Relaxed structures from a DFT study of a Ga dangling bond (backed by three N) near the interface of Si3N4 on the polar faces of Al0.25Ga0.75N

They can include metastable forms and reference structures, such as a clean host or a free molecule. Learned potentials proposed many of the starting structures, and made any amorphous part.

A periodic cell (Al20Ga55H20N146Si50, charge +1), relaxed in HSE06:
291
Lattice="11.4786 0 0 -0.4415 11.4701 0 -0.3003 -0.2072 23.7841" pbc="T T T"
H 7.277 10.319 0.02
N 10.197 1.203 0.472
N 0.038 6.633 0.532
N 9.173 4.41 0.677
N 6.989 1.981 0.809
N 3.831 2.715 0.835
N 0.75 3.523 0.838
N 6.087 5.027 0.766
N 2.122 8.901 0.848
N 10.561 9.682 0.826
N 4.303 11.077 0.772
N 8.302 7.372 0.917
N 5.24 8.042 0.916
N 1.635 0.417 0.966
N 3.097 5.805 0.972
N 7.466 10.421 1.006
Ga 8.743 2.499 1.237
Ga 10.137 7.858 1.327
Al 9.248 10.97 1.31
Ga 6.535 0.274 1.423
Ga 3.363 0.894 1.436
Al 0.403 1.68 1.355
Ga 5.684 3.193 1.397
Ga 10.95 4.874 1.39
Ga 7.832 5.573 1.439
Ga 1.785 7.051 1.371
Al 0.836 10.189 1.423
Ga 2.576 4.092 1.458
Al 4.762 6.268 1.453
Ga 6.986 8.63 1.54
Ga 3.899 9.33 1.495
N 9.223 10.935 3.231
N 0.354 1.754 3.276
N 8.789 2.515 3.251
N 10.961 4.845 3.306
N 10.098 7.838 3.29
N 0.857 10.074 3.334
N 6.522 0.202 3.376
N 3.491 0.953 3.39
N 5.656 3.319 3.361
N 2.573 4.05 3.409
N 7.823 5.545 3.365
N 4.825 6.327 3.376
N 1.729 7.11 3.371
N 3.895 9.32 3.424
N 6.946 8.61 3.45
Ga 1.683 0.445 3.909
Ga 10.091 1.239 3.932
Ga 6.996 2.012 3.917
Ga 9.2 4.285 3.944
Al 3.039 5.827 3.91
Ga 10.539 9.643 3.92
Ga 3.9 2.752 3.989
Ga 0.798 3.521 3.957
Al 6.086 5.054 3.97
Ga -0.038 6.606 3.986
Ga 8.327 7.338 3.971
Al 5.215 8.075 4.009
Al 2.135 8.849 3.99
Ga 7.451 10.43 3.961
Ga 4.341 11.14 4.034
N 2.996 5.838 5.846
N 1.692 0.456 5.901
N 10.089 1.221 5.889
N 6.985 1.955 5.898
N 3.89 2.742 5.944
N 0.77 3.542 5.917
N 9.248 4.296 5.899
N 6.104 5.038 5.859
N -0.036 6.554 5.94
N 8.33 7.355 5.912
N 5.191 8.122 5.892
N 2.16 8.844 5.894
N 10.526 9.644 5.875
N 7.42 10.448 5.918
N 4.363 11.125 6
Al 6.553 0.21 6.516
Ga 0.372 1.739 6.534
Ga 8.758 2.496 6.502
Ga 5.671 3.256 6.52
Ga 2.561 4.051 6.509
Al 10.977 4.799 6.515
Ga 7.87 5.553 6.491
Ga 4.77 6.313 6.507
Al 1.717 7.086 6.481
Ga 10.107 7.866 6.524
Ga 6.974 8.638 6.498
Al 3.89 9.35 6.508
Ga 0.822 10.13 6.523
Ga 9.206 10.91 6.534
Ga 3.448 0.958 6.558
N 6.546 0.211 8.428
N 8.75 2.498 8.45
N 10.987 4.784 8.415
N 7.822 5.546 8.431
N 1.722 7.086 8.376
N 6.941 8.621 8.448
N 3.918 9.308 8.405
N 0.397 1.702 8.51
N 5.631 3.28 8.489
N 2.604 4.005 8.481
N 4.823 6.303 8.473
N 10.098 7.9 8.47
N 0.831 10.166 8.5
N 9.207 10.906 8.493
N 3.418 0.988 8.583
Ga 9.195 4.306 9.022
Al 6.107 5.029 9.048
Ga -0.045 6.595 9.018
Ga 8.309 7.35 9.009
Al 5.223 8.072 9.022
Ga 4.348 11.089 9.006
Al 1.655 0.429 9.097
Ga 10.072 1.229 9.098
Ga 6.981 1.997 9.083
Al 3.903 2.784 9.068
Ga 0.834 3.513 9.12
Ga 3.017 5.814 9.085
Ga 2.145 8.845 9.097
Ga 7.429 10.398 9.084
Ga 10.547 9.676 9.181
N 9.192 4.308 10.948
N 6.12 4.987 10.948
N -0.021 6.635 10.943
N 8.336 7.373 10.919
N 5.207 8.074 10.912
N 1.644 0.424 11.049
N 10.061 1.287 11.045
N 3.906 2.749 11.023
N 2.962 5.829 11.036
N 4.288 11.02 10.995
N 7.037 1.979 11.057
N 0.817 3.488 11.123
N 2.174 8.8 11.068
N 7.418 10.409 11.055
Ga 3.446 0.922 11.217
N 10.552 9.745 11.206
Ga 10.961 4.863 11.523
Ga 6.481 0.183 11.613
Al 0.334 1.709 11.638
Al 8.789 2.577 11.574
Ga 5.688 3.224 11.645
Ga 7.86 5.614 11.583
Ga 4.779 6.263 11.56
Ga 10.09 7.887 11.6
Ga 6.98 8.585 11.562
Al 3.918 9.233 11.605
Al 1.662 7.063 11.672
Ga 2.58 4.065 11.797
Ga 9.128 11.018 11.752
Ga 0.927 10.082 11.875
H 0.259 1.481 13.213
N 6.075 0.114 13.446
N 8.95 2.94 13.379
N 10.798 5.196 13.449
N 6.976 8.275 13.448
N 8.075 5.761 13.496
N 5.009 6.105 13.455
N 1.386 7.16 13.542
N 9.985 7.807 13.491
N 4.057 8.687 13.549
N 2.959 4.27 13.659
N 9.017 0.001 13.802
N 5.585 3.147 13.757
N 1.586 9.84 13.803
H 6.557 3.426 13.941
H -0.015 4.532 13.875
Si 9.157 4.562 13.93
Si 8.391 7.407 14.009
Si 5.489 7.614 14.045
H 4.256 9.616 13.95
Si -0.221 6.838 14.115
Si 4.552 4.665 14.229
H 0.466 2.65 14.312
Si 2.381 8.343 14.315
H 9.31 10.97 14.356
Si 6.954 11.202 14.492
Si 5.706 1.416 14.554
Si 8.883 1.724 14.569
N 0.566 3.397 15.004
Si 2.181 3.915 15.132
Si 0.91 10.606 15.108
N 7.323 1.396 15.2
N 1.557 0.807 15.37
N 10.687 10.664 15.521
N 9.212 4.31 15.595
N 3.385 2.753 15.703
N 8.46 7.858 15.711
N 4.687 0.511 15.783
N 10.135 1.842 15.757
N 5.687 7.661 15.752
N 6.579 10.185 15.78
N -0.391 6.791 15.863
Si 10.632 3.466 16.028
N 4.698 4.853 15.954
N 2.809 8.05 16.001
Si -0.069 0.814 16.138
Si 3.039 1.197 16.157
H 9.039 5.095 16.207
N 1.945 5.266 16.249
Si 7.033 8.596 16.292
Si 9.802 7.584 16.748
Si 4.372 7.939 16.746
N 1.285 10.02 16.74
Si 5.274 10.875 16.79
Si 4.536 3.365 16.855
H 6.451 2.109 16.972
Si 0.489 5.76 17.008
Si 3.431 5.412 17.062
Si -0.366 10.201 17.144
Si 2.507 9.165 17.45
N 4.236 9.588 17.367
N 11.075 4.222 17.468
N 5.694 2.39 17.596
H 6.814 6.056 17.695
N 2.587 1.373 17.79
N 10.294 8.921 17.781
N -0.134 0.318 17.855
N 9.403 6.433 17.941
N 6.838 0.134 18.036
N 4.048 6.719 17.954
N 7.075 8.784 18.003
N 3.486 4.02 18.061
H 2.035 0.634 18.196
N 0.604 6.758 18.436
H 8.733 2.155 18.562
Si 7.932 5.998 18.652
Si 7.366 10.374 18.734
Si 2.676 2.743 18.805
Si 10.065 3.9 18.907
Si 5.894 1.293 19.024
N 9.661 2.218 18.968
N 8.359 4.436 19.203
Si 10.57 6.522 19.228
N 2.11 8.854 19.183
Si 10.37 0.692 19.272
N 8.978 10.684 19.344
Si 10.107 9.306 19.484
Si 6.502 8.135 19.569
Si 4.273 6.289 19.677
N 4.979 -0.061 19.813
N 1.31 3.04 19.834
Si 1.602 7.274 19.788
N 10.938 4.988 19.931
N 3.835 2.294 19.966
N 5.422 4.913 20.029
N 2.563 5.871 20.126
N 7.498 6.869 20.098
N 4.895 7.936 20.12
N 6.405 2.492 20.236
N 9.894 7.783 20.166
N 6.642 9.762 20.171
Si 7.107 4.065 20.299
N 2.139 0.329 20.357
N -0.026 9.898 20.431
Si 1.718 10.072 20.423
Si 1.13 4.668 20.473
Si 4.899 3.374 20.618
Si 3.772 0.736 20.657
Si 4.784 9.746 20.655
Si 1.129 1.605 20.91
N 10.99 0.941 20.996
H -0.385 10.707 20.951
Si 8.692 7.381 21.319
H 0.145 8.227 21.346
N 0.693 7.368 21.397
N 3.139 9.896 21.518
Si 7.263 10.096 21.771
N 8.375 0.281 22.017
N 7.345 4.334 22.037
N 0.774 4.833 22.185
N 9.544 6.034 22.21
N 8.2 8.747 22.177
H 7.566 0.834 22.319
N 4.066 0.945 22.333
N 4.503 3.647 22.27
N 5.531 10.154 22.256
Si 9.811 1.258 22.374
N 1.666 2.299 22.399
N 10.107 3.038 22.382
H 5.455 6.144 22.398
Si -0.17 6.242 22.491
Si 8.956 4.41 22.688
Si 5.759 4.755 22.795
Si 4.05 10.832 22.806
Si 3.419 2.415 22.898
Si 0.366 3.353 22.897
H 1.89 8.684 23.612
H 10.216 9.457 23.588
H 7.948 7.327 23.691
H 4.968 7.885 23.681

A periodic cell (Al20Ga55H20N146Si50, net moment 1 μB), relaxed in HSE06:
291
Lattice="11.4786 0 0 -0.4415 11.4701 0 -0.3003 -0.2072 23.7841" pbc="T T T"
H 7.29 10.316 0.018
N 10.197 1.203 0.471
N 0.039 6.633 0.532
N 9.173 4.41 0.676
N 6.991 1.981 0.799
N 3.831 2.716 0.83
N 0.751 3.524 0.834
N 6.089 5.027 0.763
N 2.122 8.901 0.844
N 10.561 9.682 0.826
N 4.304 11.077 0.768
N 8.304 7.373 0.918
N 5.243 8.042 0.914
N 1.635 0.417 0.955
N 3.099 5.807 0.96
N 7.469 10.421 1.005
Ga 8.743 2.499 1.242
Ga 10.139 7.859 1.332
Al 9.25 10.971 1.317
Ga 6.537 0.275 1.422
Ga 3.362 0.894 1.433
Al 0.405 1.679 1.354
Ga 5.687 3.192 1.396
Ga 10.951 4.873 1.392
Ga 7.833 5.574 1.441
Ga 1.787 7.051 1.373
Al 0.837 10.19 1.422
Ga 2.578 4.096 1.456
Al 4.762 6.269 1.453
Ga 6.987 8.632 1.544
Ga 3.9 9.33 1.494
N 9.226 10.937 3.234
N 0.356 1.756 3.27
N 8.791 2.515 3.251
N 10.962 4.846 3.305
N 10.101 7.84 3.292
N 0.859 10.075 3.329
N 6.525 0.204 3.369
N 3.493 0.954 3.38
N 5.66 3.321 3.355
N 2.574 4.054 3.402
N 7.824 5.546 3.365
N 4.825 6.328 3.374
N 1.731 7.112 3.369
N 3.896 9.321 3.419
N 6.947 8.612 3.451
Ga 1.685 0.447 3.914
Ga 10.096 1.242 3.939
Ga 6.997 2.013 3.926
Ga 9.201 4.286 3.949
Al 3.04 5.828 3.918
Ga 10.544 9.647 3.929
Ga 3.902 2.754 3.987
Ga 0.801 3.521 3.962
Al 6.087 5.054 3.974
Ga -0.035 6.607 3.991
Ga 8.329 7.341 3.977
Al 5.214 8.077 4.013
Al 2.137 8.853 3.995
Ga 7.452 10.434 3.968
Ga 4.343 11.143 4.033
N 2.997 5.84 5.846
N 1.692 0.459 5.888
N 10.094 1.225 5.891
N 6.986 1.956 5.898
N 3.893 2.748 5.928
N 0.773 3.543 5.917
N 9.25 4.298 5.899
N 6.105 5.04 5.859
N -0.034 6.556 5.941
N 8.333 7.358 5.913
N 5.191 8.126 5.892
N 2.162 8.849 5.896
N 10.532 9.649 5.88
N 7.421 10.453 5.92
N 4.367 11.127 5.984
Al 6.546 0.211 6.529
Ga 8.76 2.496 6.511
Ga 5.666 3.255 6.532
Ga 2.567 4.048 6.521
Al 10.981 4.799 6.522
Ga 7.871 5.555 6.497
Ga 4.772 6.317 6.514
Al 1.72 7.09 6.489
Ga 10.111 7.871 6.532
Ga 6.974 8.642 6.504
Al 3.893 9.361 6.521
Ga 0.829 10.143 6.543
Ga 9.209 10.914 6.542
Ga 3.451 0.961 6.562
Ga 0.383 1.736 6.552
N 6.536 0.214 8.433
N 10.989 4.786 8.418
N 7.824 5.549 8.433
N 1.724 7.09 8.379
N 6.943 8.623 8.449
N 3.92 9.323 8.41
N 3.421 0.995 8.524
N 0.413 1.698 8.521
N 8.755 2.499 8.453
N 5.628 3.279 8.491
N 2.609 4.002 8.482
N 4.824 6.31 8.474
N 10.103 7.906 8.473
N 0.843 10.184 8.514
N 9.209 10.911 8.494
Ga 9.197 4.307 9.027
Ga -0.041 6.599 9.023
Ga 8.311 7.355 9.015
Al 5.22 8.085 9.028
Ga 10.086 1.232 9.106
Ga 6.979 1.996 9.09
Al 3.895 2.751 9.104
Ga 0.841 3.511 9.129
Al 6.103 5.028 9.052
Ga 3.019 5.809 9.09
Ga 2.151 8.852 9.105
Ga 7.423 10.406 9.085
Ga 4.31 11.128 9.061
Al 1.712 0.448 9.158
Ga 10.557 9.689 9.188
N 6.125 4.994 10.947
N -0.021 6.637 10.947
N 8.339 7.376 10.924
N 5.209 8.076 10.916
N 10.063 1.292 11.049
N 3.9 2.765 11.01
N 9.193 4.31 10.951
N 2.961 5.837 11.038
N 4.272 11.031 11
N 1.666 0.44 11.073
N 7.036 1.978 11.062
N 0.817 3.493 11.127
N 2.174 8.801 11.074
N 7.426 10.409 11.05
N 10.552 9.747 11.207
Ga 10.966 4.861 11.523
Ga 6.459 0.169 11.594
Al 0.35 1.702 11.643
Al 8.784 2.576 11.575
Ga 5.667 3.222 11.632
Ga 7.858 5.615 11.581
Ga 4.78 6.265 11.557
Ga 10.094 7.894 11.601
Ga 6.98 8.592 11.562
Al 3.923 9.256 11.597
Ga 3.462 0.95 11.73
Al 1.665 7.068 11.674
Ga 9.13 11.023 11.747
Ga 2.6 4.053 11.785
Ga 0.939 10.114 11.86
H 0.229 1.504 13.223
N 6.094 0.05 13.432
N 8.945 2.943 13.382
N 10.796 5.197 13.451
N 8.075 5.764 13.496
N 5.01 6.105 13.455
N 1.387 7.153 13.547
N 9.985 7.809 13.494
N 6.975 8.276 13.451
N 4.053 8.687 13.553
N 5.581 3.148 13.744
N 2.952 4.284 13.66
N 9.023 0.004 13.807
N 1.569 9.828 13.813
H 6.551 3.414 13.946
H -0.018 4.533 13.873
Si 9.153 4.563 13.928
H 4.253 9.621 13.942
Si 8.39 7.407 14.006
Si 5.484 7.615 14.04
Si -0.22 6.838 14.113
Si 4.55 4.658 14.219
H 0.456 2.651 14.305
Si 2.377 8.344 14.312
H 9.32 10.979 14.357
Si 5.651 1.377 14.482
Si 6.959 11.195 14.489
Si 8.859 1.724 14.566
N 0.56 3.392 15.007
Si 2.177 3.912 15.124
Si 0.902 10.605 15.108
N 7.286 1.392 15.167
N 1.538 0.806 15.376
N 10.678 10.659 15.529
N 9.208 4.315 15.595
N 3.374 2.751 15.705
N 8.459 7.855 15.713
N 4.671 0.492 15.77
N 10.113 1.841 15.765
N 5.684 7.66 15.752
N 6.586 10.184 15.787
N -0.391 6.79 15.865
Si 10.623 3.463 16.024
N 4.698 4.846 15.951
N 2.805 8.049 16.005
Si -0.085 0.813 16.135
Si 3.032 1.19 16.141
H 9.042 5.105 16.202
N 1.943 5.259 16.253
Si 7.031 8.593 16.289
Si 9.802 7.585 16.746
Si 4.369 7.937 16.744
N 1.282 10.024 16.747
Si 4.532 3.355 16.845
Si 5.269 10.874 16.777
H 6.422 2.075 16.938
Si 0.487 5.756 17.005
Si 3.434 5.404 17.057
Si -0.368 10.203 17.148
Si 2.506 9.165 17.445
N 4.238 9.585 17.372
N 11.067 4.22 17.467
N 5.689 2.374 17.584
H 6.809 6.057 17.696
N 2.593 1.366 17.785
N 10.295 8.919 17.785
N -0.142 0.318 17.859
N 9.4 6.435 17.943
N 6.84 0.129 18.032
N 4.048 6.713 17.952
N 7.077 8.776 18.004
N 3.492 4.015 18.061
H 2.034 0.629 18.186
N 0.601 6.753 18.438
H 8.742 2.15 18.531
Si 7.929 5.999 18.65
Si 7.365 10.369 18.73
Si 2.674 2.738 18.796
Si 10.062 3.897 18.904
Si 5.9 1.289 19.012
N 9.652 2.216 18.975
N 8.355 4.436 19.2
Si 10.567 6.52 19.227
N 2.108 8.851 19.183
Si 10.365 0.691 19.273
N 8.975 10.679 19.349
Si 10.106 9.303 19.485
Si 6.5 8.132 19.567
Si 4.271 6.287 19.671
N 4.979 -0.058 19.811
N 1.303 3.037 19.826
Si 1.601 7.271 19.785
N 10.932 4.985 19.931
N 3.818 2.299 19.976
N 5.421 4.913 20.028
N 2.561 5.868 20.126
N 7.496 6.868 20.099
N 4.893 7.933 20.119
N 6.397 2.491 20.227
N 9.894 7.781 20.168
N 6.639 9.76 20.169
Si 7.104 4.062 20.295
N 2.138 0.325 20.356
N -0.027 9.895 20.434
Si 1.718 10.069 20.421
Si 1.126 4.665 20.468
Si 4.894 3.374 20.613
Si 3.771 0.737 20.653
Si 4.783 9.747 20.651
Si 1.128 1.605 20.904
N 10.989 0.94 20.996
H -0.385 10.707 20.951
Si 8.69 7.379 21.318
H 0.147 8.225 21.347
N 0.693 7.367 21.398
N 3.14 9.895 21.516
Si 7.261 10.095 21.767
N 8.374 0.279 22.018
N 7.345 4.329 22.034
N 0.771 4.831 22.181
N 9.543 6.033 22.211
N 8.198 8.746 22.175
H 7.569 0.828 22.334
N 4.066 0.944 22.331
N 4.506 3.647 22.268
N 5.53 10.153 22.253
Si 9.811 1.257 22.375
N 1.666 2.3 22.394
N 10.107 3.037 22.381
H 5.459 6.141 22.394
Si -0.17 6.241 22.492
Si 8.956 4.408 22.687
Si 5.76 4.752 22.793
Si 4.051 10.831 22.803
Si 3.42 2.415 22.894
Si 0.367 3.352 22.894
H 1.89 8.682 23.608
H 10.213 9.458 23.588
H 7.951 7.329 23.693
H 4.973 7.885 23.679

A periodic cell (Al20Ga55H20N146Si50, charge -1), relaxed in HSE06:
291
Lattice="11.4786 0 0 -0.4415 11.4701 0 -0.3003 -0.2072 23.7841" pbc="T T T"
H 7.326 10.318 0.015
N 10.201 1.203 0.476
N 0.039 6.634 0.533
N 9.174 4.41 0.672
N 6.997 1.981 0.798
N 3.835 2.718 0.823
N 0.753 3.526 0.834
N 6.095 5.027 0.753
N 2.127 8.902 0.846
N 10.568 9.685 0.83
N 4.309 11.076 0.765
N 8.31 7.377 0.918
N 5.249 8.044 0.912
N 1.641 0.419 0.957
N 3.104 5.809 0.959
N 7.479 10.423 1.006
Ga 8.748 2.5 1.244
Ga 10.145 7.861 1.336
Al 9.258 10.974 1.324
Ga 6.542 0.274 1.417
Ga 3.369 0.896 1.431
Al 0.41 1.682 1.356
Ga 5.691 3.193 1.391
Ga 10.953 4.875 1.391
Ga 7.837 5.576 1.437
Al 4.769 6.269 1.448
Ga 1.79 7.053 1.373
Al 0.844 10.193 1.427
Ga 2.583 4.096 1.454
Ga 6.992 8.635 1.543
Ga 3.905 9.332 1.495
N 9.236 10.941 3.239
N 0.366 1.76 3.273
N 8.799 2.518 3.252
N 10.97 4.85 3.305
N 10.109 7.846 3.295
N 0.869 10.08 3.332
N 6.534 0.207 3.366
N 3.502 0.958 3.379
N 5.668 3.324 3.351
N 2.582 4.057 3.401
N 7.832 5.551 3.361
N 4.834 6.331 3.37
N 1.74 7.117 3.37
N 3.904 9.324 3.42
N 6.955 8.617 3.45
Ga 1.696 0.451 3.923
Ga 10.107 1.247 3.947
Ga 7.004 2.015 3.929
Al 3.048 5.832 3.921
Ga 10.555 9.652 3.939
Ga 3.911 2.758 3.991
Ga 0.811 3.524 3.968
Ga 9.209 4.29 3.951
Al 6.095 5.058 3.974
Ga -0.027 6.611 3.995
Ga 8.337 7.345 3.979
Al 5.223 8.082 4.016
Al 2.146 8.858 4.003
Ga 7.46 10.439 3.974
Ga 4.353 11.148 4.038
N 3.008 5.846 5.847
N 1.706 0.465 5.894
N 10.11 1.231 5.896
N 6.998 1.961 5.899
N 3.905 2.752 5.929
N 0.785 3.547 5.921
N 9.262 4.304 5.898
N 6.116 5.045 5.857
N -0.023 6.563 5.941
N 8.344 7.365 5.912
N 5.201 8.133 5.893
N 2.173 8.858 5.902
N 10.547 9.657 5.887
N 7.432 10.46 5.922
N 4.379 11.134 5.985
Al 6.557 0.218 6.542
Ga 8.772 2.502 6.519
Ga 5.678 3.26 6.543
Ga 2.581 4.053 6.531
Al 10.993 4.805 6.528
Ga 7.882 5.561 6.501
Ga 4.784 6.323 6.519
Al 1.732 7.098 6.495
Ga 10.122 7.88 6.541
Ga 6.985 8.65 6.512
Al 3.905 9.371 6.532
Ga 3.465 0.968 6.577
Ga 0.398 1.739 6.571
Ga 0.842 10.155 6.565
Ga 9.22 10.922 6.553
N 6.548 0.223 8.441
N 11.004 4.795 8.418
N 7.838 5.557 8.431
N 1.738 7.101 8.381
N 3.934 9.336 8.419
N 3.44 1.003 8.532
N 0.436 1.7 8.538
N 8.773 2.505 8.453
N 5.643 3.285 8.495
N 2.626 4.007 8.488
N 4.839 6.318 8.473
N 10.116 7.92 8.477
N 6.956 8.632 8.45
N 0.859 10.203 8.536
N 9.221 10.92 8.497
Ga 9.21 4.313 9.036
Ga -0.029 6.609 9.03
Ga 8.324 7.364 9.024
Al 5.234 8.094 9.036
Ga 10.101 1.238 9.125
Ga 6.997 2.005 9.112
Al 3.913 2.754 9.131
Ga 0.855 3.52 9.141
Al 6.119 5.033 9.061
Ga 3.033 5.818 9.095
Ga 2.166 8.863 9.12
Ga 7.437 10.417 9.103
Ga 4.324 11.142 9.095
Al 1.746 0.463 9.205
Ga 10.567 9.706 9.212
N 6.142 5.002 10.944
N -0.008 6.653 10.947
N 8.352 7.387 10.926
N 5.22 8.084 10.917
N 3.917 2.76 11.022
N 9.207 4.322 10.951
N 2.974 5.848 11.034
N 4.285 11.046 11.026
N 1.727 0.467 11.135
N 10.089 1.298 11.055
N 7.066 1.988 11.069
N 0.829 3.505 11.128
N 2.188 8.812 11.083
N 7.439 10.416 11.056
N 10.563 9.771 11.22
Ga 10.976 4.875 11.532
Ga 6.487 0.176 11.623
Al 8.815 2.585 11.601
Ga 7.87 5.623 11.593
Ga 4.796 6.268 11.56
Ga 10.105 7.913 11.607
Ga 6.99 8.603 11.575
Al 3.94 9.267 11.606
Al 0.367 1.716 11.663
Ga 5.694 3.229 11.675
Al 1.678 7.076 11.678
Ga 2.619 4.058 11.778
Ga 9.121 11.049 11.82
Ga 3.513 0.977 11.854
Ga 0.949 10.126 11.877
H 0.262 1.518 13.237
N 6.068 0.101 13.448
N 9.044 2.958 13.385
N 10.813 5.229 13.447
N 6.971 8.243 13.442
N 8.097 5.77 13.5
N 5.011 6.093 13.452
N 1.394 7.166 13.546
N 9.99 7.829 13.497
N 2.959 4.289 13.646
N 4.056 8.684 13.555
N 5.47 3.082 13.687
N 8.985 0.041 13.775
N 1.563 9.836 13.824
H 0.001 4.563 13.872
Si 9.178 4.572 13.932
Si 4.802 1.124 14.028
Si 8.393 7.413 14.004
Si 5.487 7.599 14.037
H 4.281 9.603 13.964
H 6.408 3.016 14.102
Si -0.214 6.856 14.111
Si 4.581 4.615 14.184
H 0.463 2.671 14.298
Si 2.383 8.353 14.314
H 9.216 10.97 14.35
Si 7.325 -0.022 14.585
Si 8.903 1.764 14.611
N 0.574 3.438 14.972
Si 2.187 3.922 15.103
Si 0.871 10.593 15.119
N 7.441 1.481 15.326
N 1.477 0.798 15.387
N 9.258 4.344 15.597
N 10.65 10.631 15.557
N 4.469 0.349 15.689
N 3.33 2.701 15.681
N 5.681 7.658 15.749
N 8.453 7.889 15.705
N 6.5 10.214 15.725
N 10.182 1.876 15.791
N 4.706 4.789 15.924
N -0.382 6.812 15.868
Si 10.669 3.487 16.019
N 2.801 8.052 16.005
Si -0.109 0.789 16.158
Si 2.944 1.158 16.171
H 9.068 5.117 16.215
N 1.963 5.265 16.25
Si 7.01 8.646 16.244
Si 9.79 7.594 16.739
Si 4.366 7.926 16.744
Si 5.198 10.859 16.72
H 6.363 1.967 16.801
Si 4.524 3.289 16.791
N 1.273 10.019 16.757
Si 3.466 5.367 17.039
Si 0.507 5.771 17
Si -0.375 10.184 17.165
Si 2.501 9.157 17.444
N 4.228 9.56 17.402
N 5.644 2.26 17.501
N -0.381 4.234 17.472
H 6.803 6.05 17.682
N 2.539 1.359 17.812
N 10.289 8.905 17.805
N -0.148 0.292 17.884
N 9.394 6.435 17.931
N 4.062 6.683 17.937
N 6.81 0.09 18.007
N 3.508 3.974 18.032
N 7.072 8.778 17.976
H 1.959 0.641 18.216
H 8.834 2.136 18.36
N 0.6 6.755 18.443
Si 7.923 5.997 18.634
Si 7.347 10.36 18.708
Si 2.656 2.74 18.797
Si 10.069 3.897 18.892
Si 5.904 1.262 18.956
N 9.652 2.212 18.962
N 8.355 4.435 19.185
Si 10.559 6.521 19.214
N 2.099 8.846 19.189
Si 10.35 0.683 19.277
N 8.955 10.674 19.36
Si 6.489 8.13 19.537
Si 10.091 9.301 19.495
Si 4.269 6.281 19.658
N 4.965 -0.056 19.803
N 1.278 3.04 19.823
Si 1.596 7.268 19.788
N 10.919 4.99 19.933
N 3.768 2.312 20.007
N 5.417 4.91 20.02
N 2.557 5.861 20.121
N 7.487 6.869 20.082
N 4.885 7.928 20.105
N 6.373 2.488 20.169
N 9.889 7.773 20.172
N 6.626 9.753 20.155
Si 7.101 4.045 20.267
N 2.126 0.318 20.371
Si 1.708 10.063 20.426
Si 1.112 4.666 20.463
N -0.039 9.888 20.451
Si 3.761 0.741 20.649
Si 4.885 3.369 20.591
Si 4.775 9.747 20.634
Si 1.12 1.606 20.902
N 10.977 0.942 20.998
H -0.392 10.705 20.961
Si 8.676 7.372 21.308
N 0.691 7.364 21.405
H 0.146 8.224 21.35
N 3.134 9.885 21.517
Si 7.252 10.088 21.751
N 8.369 0.272 22.027
N 7.347 4.305 22.015
N 0.764 4.831 22.181
N 9.532 6.03 22.213
N 8.186 8.739 22.17
N 5.526 10.149 22.243
N 4.063 0.938 22.33
N 4.517 3.638 22.259
H 7.567 0.812 22.364
Si 9.807 1.253 22.374
N 1.662 2.3 22.393
N 10.106 3.033 22.384
H 5.476 6.135 22.383
Si -0.178 6.241 22.488
Si 8.954 4.402 22.679
Si 5.769 4.742 22.778
Si 4.049 10.825 22.795
Si 3.422 2.413 22.883
Si 0.366 3.351 22.894
H 1.894 8.686 23.61
H 10.222 9.462 23.592
H 7.959 7.336 23.693
H 4.98 7.892 23.677
